Relaxed structures: R-3 ZnGeO3(0001) on P-3m1 Ge2As2Te5(0001)

3 cells of ZnGeO3(0001) on 4 of Ge2As2Te5(0001), with [01-10] along [11-20]; the film is strained by −4.4% and −4.4% in the plane and +3.5% along its normal. The learned potential PET-MAD placed the film on the substrate, for up to three pairs of terminations. DFT then relaxed up to 6 Å on each side of the interface, with the rest of the substrate held and the rest of the film rigid, and the same atoms of each slab alone.

The strained slab of R-3 ZnGeO3(0001) alone (24 Ge, 72 O and 24 Zn atoms), relaxed in r2SCAN+rVV10:
120
Lattice="8.222 0 0 -4.111 7.1205 0 0 0 30.72" pbc="T T F"
Zn 0.643 1.214 6.707
Zn 4.755 3.587 6.707
Zn 0.643 5.96 6.707
O 4.78 1.794 7.117
O -0.922 2.088 7.117
O 2.184 2.131 7.117
O 0.668 4.168 7.117
O -1.927 4.504 7.117
O 3.19 4.462 7.117
O -3.443 6.541 7.117
O -0.922 6.835 7.117
O 2.184 6.878 7.117
Ge 3.384 1.213 8.129
Ge -0.727 3.587 8.129
Ge 3.384 5.96 8.129
Ge 6.125 1.213 8.27
Ge 2.014 3.587 8.27
Ge -2.097 5.96 8.27
O 7.391 0.317 9.293
O 2.157 0.385 9.293
O 4.715 0.565 9.293
O 3.28 2.69 9.293
O 6.268 2.758 9.293
O 0.604 2.938 9.293
O -0.831 5.064 9.293
O 2.158 5.132 9.294
O 4.715 5.312 9.293
Zn 0.644 1.213 10.226
Zn 4.755 3.587 10.226
Zn 0.644 5.96 10.226
Zn 3.384 1.213 10.986
Zn -0.727 3.586 10.986
Zn 3.384 5.96 10.986
O -0.67 1.848 11.897
O 1.85 2.032 11.896
O 4.861 2.132 11.896
O 3.441 4.222 11.897
O -2.261 4.405 11.896
O 0.75 4.505 11.896
O -0.67 6.595 11.897
O 1.85 6.779 11.896
O -3.361 6.879 11.896
Ge 6.124 1.213 12.847
Ge 2.013 3.586 12.847
Ge -2.098 5.96 12.847
Ge 0.643 1.212 13.117
Ge 4.754 3.586 13.117
Ge 0.643 5.959 13.117
O 1.906 0.293 14.067
O 4.918 0.393 14.066
O 7.437 0.577 14.066
O 6.017 2.666 14.067
O 0.807 2.767 14.066
O 3.326 2.951 14.066
O 1.906 5.04 14.067
O 4.918 5.14 14.066
O -0.785 5.324 14.066
Zn 3.384 1.212 14.973
Zn -0.727 3.586 14.973
Zn 3.384 5.96 14.973
Zn 6.125 1.212 15.749
Zn 2.014 3.586 15.749
Zn -2.097 5.96 15.749
O 2.07 1.848 16.654
O 4.59 2.032 16.653
O -0.621 2.132 16.653
O -2.041 4.222 16.654
O 0.479 4.405 16.653
O 3.49 4.505 16.653
O 2.07 6.595 16.654
O -3.632 6.779 16.653
O -0.621 6.879 16.653
Ge 0.643 1.213 17.604
Ge 4.754 3.586 17.604
Ge 0.643 5.96 17.604
Ge 3.384 1.212 17.874
Ge -0.727 3.586 17.874
Ge 3.384 5.959 17.874
O 4.647 0.293 18.824
O 7.658 0.393 18.823
O 1.956 0.577 18.823
O 0.536 2.666 18.824
O 3.547 2.767 18.823
O 6.067 2.951 18.823
O 4.647 5.04 18.824
O -0.564 5.14 18.823
O 1.956 5.324 18.823
Zn 6.124 1.213 19.743
Zn 2.013 3.586 19.743
Zn -2.098 5.96 19.743
Zn 0.643 1.213 20.48
Zn 4.754 3.586 20.48
Zn 0.643 5.96 20.48
O 4.793 1.866 21.424
O -0.867 2.038 21.425
O 2.111 2.109 21.424
O 0.682 4.24 21.424
O 3.244 4.411 21.425
O -2 4.482 21.424
O -3.429 6.613 21.424
O -0.867 6.785 21.425
O 2.111 6.856 21.424
Ge 3.383 1.213 22.443
Ge -0.728 3.587 22.443
Ge 3.383 5.96 22.443
Ge 6.124 1.213 22.591
Ge 2.012 3.587 22.591
Ge -2.099 5.96 22.591
O 2.211 0.337 23.6
O 7.321 0.292 23.601
O 4.727 0.636 23.601
O 3.21 2.665 23.601
O 6.322 2.71 23.6
O 0.616 3.009 23.601
O -0.901 5.039 23.601
O 2.211 5.084 23.6
O 4.727 5.383 23.601
Zn 0.641 1.212 23.995
Zn 4.752 3.585 23.995
Zn 0.641 5.959 23.995
